Relaxed structures from a DFT study of the MnP-type NiSi(010) / 12.3 C atoms per nm² / MnP-type NiSi(010) junction

They can include metastable forms and reference structures, such as a clean host or a free molecule. Learned potentials proposed many of the starting structures, and made any amorphous part.

One of the parted halves (C6Ni29Si29), relaxed in r2SCAN with the first 24 atoms held:
64
Lattice="7.5596 0 0 0.6488 7.5317 0 0 0 38" pbc="T T F"
Si 1.579 0.156 6.5
Si 6.043 0.783 6.5
Ni 2.607 2.285 6.5
Ni 0.378 3.708 6.5
Si 5.683 3.921 6.5
Si 2.587 4.549 6.5
Ni 6.711 6.051 6.5
Ni 4.482 7.474 6.5
Ni 0 0 8.172
Si 4.123 1.502 8.172
Si 1.027 2.13 8.172
Ni 6.333 2.343 8.172
Ni 4.104 3.766 8.172
Si 0.668 5.268 8.172
Si 5.132 5.895 8.172
Ni 2.878 6.109 8.172
Si 1.579 0.156 9.844
Si 6.043 0.783 9.844
Ni 2.607 2.285 9.844
Ni 0.378 3.708 9.844
Si 5.683 3.921 9.844
Si 2.587 4.549 9.844
Ni 6.711 6.051 9.844
Ni 4.482 7.474 9.844
Ni 7.539 0.002 11.499
Si 4.146 1.497 11.505
Si 1.016 2.127 11.487
Ni 6.336 2.346 11.507
Ni 4.123 3.761 11.499
Si 0.62 5.26 11.542
Si 5.135 5.905 11.541
Ni 2.857 6.113 11.553
Ni 2.62 2.27 13.141
Si 2.539 4.456 13.071
Si 1.526 0.259 13.175
Si 6.06 0.788 13.195
Ni 0.389 3.636 13.229
Si 5.733 3.911 13.179
Ni 4.484 7.51 13.189
Ni 6.683 6.056 13.256
Ni 2.815 6.092 14.446
Ni 7.53 0.033 14.838
Si 4.125 1.569 14.789
Ni 4.186 3.872 14.79
Si 0.666 5.251 14.847
Ni 6.33 2.3 14.919
Si 5.035 6.023 14.941
Si 1.106 2.086 15.017
Si 2.657 4.834 16.279
Ni 2.894 2.568 16.427
Si 5.877 0.58 16.494
Ni 6.81 5.87 16.525
Si 5.765 3.953 16.558
C 5.054 7.002 16.58
Ni 0.64 3.801 16.762
C 2.701 6.425 17.335
Ni 0.26 0.019 17.364
C 3.847 7.26 17.378
Ni 6.428 2.17 17.777
C 3.099 1.118 17.895
Si 1.269 1.847 17.879
C 4.644 3.191 17.86
C 4.265 1.938 18.015
Si 1.079 5.569 18.154

One of the parted halves (CNi28Si28), relaxed in r2SCAN with the first 24 atoms held:
57
Lattice="7.5596 0 0 0.6488 7.5317 0 0 0 38" pbc="T T F"
Si 1.789 0.121 26.381
Si 6.253 0.748 26.381
Ni 2.817 2.251 26.381
Ni 0.587 3.673 26.381
Si 5.893 3.887 26.381
Si 2.797 4.514 26.381
Ni 6.921 6.016 26.381
Ni 4.692 7.439 26.381
Si 4.333 1.468 28.053
Si 1.237 2.095 28.053
Ni 6.543 2.308 28.053
Ni 4.314 3.731 28.053
Si 0.878 5.233 28.053
Si 5.342 5.861 28.053
Ni 3.088 6.074 28.053
Ni 0.859 7.497 28.053
Si 1.789 0.121 29.725
Si 6.253 0.748 29.725
Ni 2.817 2.251 29.725
Ni 0.587 3.673 29.725
Si 5.893 3.887 29.725
Si 2.797 4.514 29.725
Ni 6.921 6.016 29.725
Ni 4.692 7.439 29.725
C 3.26 6.215 19.252
Si 1.714 0.204 19.605
Si 2.759 4.511 19.658
Si 6.161 0.69 19.803
Si 5.988 3.952 19.819
Ni 4.712 7.386 19.797
Ni 2.782 2.21 19.857
Ni 0.647 3.656 19.921
Ni 6.955 5.986 19.883
Ni 4.318 3.722 21.331
Si 4.323 1.446 21.354
Si 1.221 2.066 21.411
Ni 6.537 2.29 21.413
Si 0.901 5.268 21.4
Si 5.328 5.876 21.394
Ni 3.073 6.091 21.423
Ni 0.857 7.519 21.398
Si 1.799 0.117 23.048
Ni 2.824 2.252 23.042
Si 5.881 3.886 23.022
Si 2.807 4.518 23.035
Si 6.231 0.735 23.054
Ni 0.591 3.682 23.061
Ni 6.917 6.006 23.091
Ni 4.694 7.433 23.091
Si 4.336 1.476 24.722
Si 1.239 2.095 24.708
Ni 6.539 2.314 24.701
Ni 4.308 3.736 24.71
Si 0.892 5.236 24.72
Si 5.331 5.847 24.731
Ni 3.083 6.078 24.737
Ni 0.861 7.503 24.714

One of the parted halves (C6Ni28Si29), relaxed in r2SCAN with the first 24 atoms held:
63
Lattice="7.5596 0 0 0.6488 7.5317 0 0 0 38" pbc="T T F"
Si 1.579 0.156 6.5
Si 6.043 0.783 6.5
Ni 2.607 2.285 6.5
Ni 0.378 3.708 6.5
Si 5.683 3.921 6.5
Si 2.587 4.549 6.5
Ni 6.711 6.051 6.5
Ni 4.482 7.474 6.5
Ni 0 0 8.172
Si 4.123 1.502 8.172
Si 1.027 2.13 8.172
Ni 6.333 2.343 8.172
Ni 4.104 3.766 8.172
Si 0.668 5.268 8.172
Si 5.132 5.895 8.172
Ni 2.878 6.109 8.172
Si 1.579 0.156 9.844
Si 6.043 0.783 9.844
Ni 2.607 2.285 9.844
Ni 0.378 3.708 9.844
Si 5.683 3.921 9.844
Si 2.587 4.549 9.844
Ni 6.711 6.051 9.844
Ni 4.482 7.474 9.844
Si 4.116 1.507 11.513
Si 1.026 2.146 11.512
Ni 6.331 2.359 11.489
Ni 4.111 3.768 11.512
Si 0.648 5.259 11.536
Si 5.141 5.89 11.531
Ni 2.874 6.099 11.528
Ni 8.202 7.531 11.5
Si 1.583 0.216 13.131
Si 6.003 0.783 13.12
Si 2.572 4.495 13.147
Ni 2.618 2.278 13.2
Ni 0.395 3.681 13.215
Si 5.726 3.925 13.184
Ni 6.694 6.036 13.227
Ni 4.487 7.48 13.192
Ni 7.504 0.036 14.623
Ni 2.832 6.114 14.571
Si 4.188 1.508 14.807
Ni 6.332 2.277 14.846
Si 1.018 2.04 14.928
Ni 4.267 3.859 14.872
Si 0.641 5.315 14.924
Si 5.116 6.034 14.961
Ni 2.773 2.468 16.28
Si 2.74 4.682 16.322
C 5.156 7.044 16.625
Si 5.891 3.599 16.675
Ni 0.641 3.757 16.655
Ni 6.686 5.721 16.735
Si 5.935 0.745 16.808
Ni 0.996 7.307 16.911
C 2.778 6.302 17.245
C 3.858 7.213 17.293
Si 1.117 1.689 17.679
C 2.931 1.059 17.772
C 3.954 1.977 17.818
C 5.254 2.232 17.808
Si 1.168 5.503 18.176

One of the parted halves (CNi29Si28), relaxed in r2SCAN with the first 24 atoms held:
58
Lattice="7.5596 0 0 0.6488 7.5317 0 0 0 38" pbc="T T F"
Si 1.789 0.121 26.381
Si 6.253 0.748 26.381
Ni 2.817 2.251 26.381
Ni 0.587 3.673 26.381
Si 5.893 3.887 26.381
Si 2.797 4.514 26.381
Ni 6.921 6.016 26.381
Ni 4.692 7.439 26.381
Si 4.333 1.468 28.053
Si 1.237 2.095 28.053
Ni 6.543 2.308 28.053
Ni 4.314 3.731 28.053
Si 0.878 5.233 28.053
Si 5.342 5.861 28.053
Ni 3.088 6.074 28.053
Ni 0.859 7.497 28.053
Si 1.789 0.121 29.725
Si 6.253 0.748 29.725
Ni 2.817 2.251 29.725
Ni 0.587 3.673 29.725
Si 5.893 3.887 29.725
Si 2.797 4.514 29.725
Ni 6.921 6.016 29.725
Ni 4.692 7.439 29.725
Ni 0.324 1.223 19.371
Ni 4.527 5.979 19.419
Si 5.724 0.565 19.493
Si 2.775 7.456 19.519
C 3.894 0.733 19.589
Si 5.965 4.095 19.657
Si 2.724 4.577 19.651
Ni 2.685 2.279 19.78
Ni 0.637 3.705 19.831
Ni 7.025 6.036 19.925
Ni 6.417 2.291 21.192
Ni 4.318 3.765 21.302
Si 4.256 1.485 21.353
Si 1.138 2.095 21.395
Si 0.939 5.237 21.434
Si 5.374 5.896 21.505
Ni 3.087 6.054 21.496
Ni 0.869 7.493 21.468
Si 1.798 0.126 23.038
Si 6.241 0.787 22.981
Ni 2.801 2.233 23.048
Si 5.893 3.853 22.989
Ni 0.582 3.654 23.078
Si 2.799 4.477 23.065
Ni 6.943 6.028 23.112
Ni 4.7 7.461 23.075
Si 4.344 1.474 24.723
Si 1.23 2.086 24.724
Ni 6.531 2.315 24.703
Ni 4.318 3.729 24.709
Si 0.895 5.237 24.728
Si 5.338 5.849 24.723
Ni 3.088 6.08 24.72
Ni 0.854 7.512 24.71
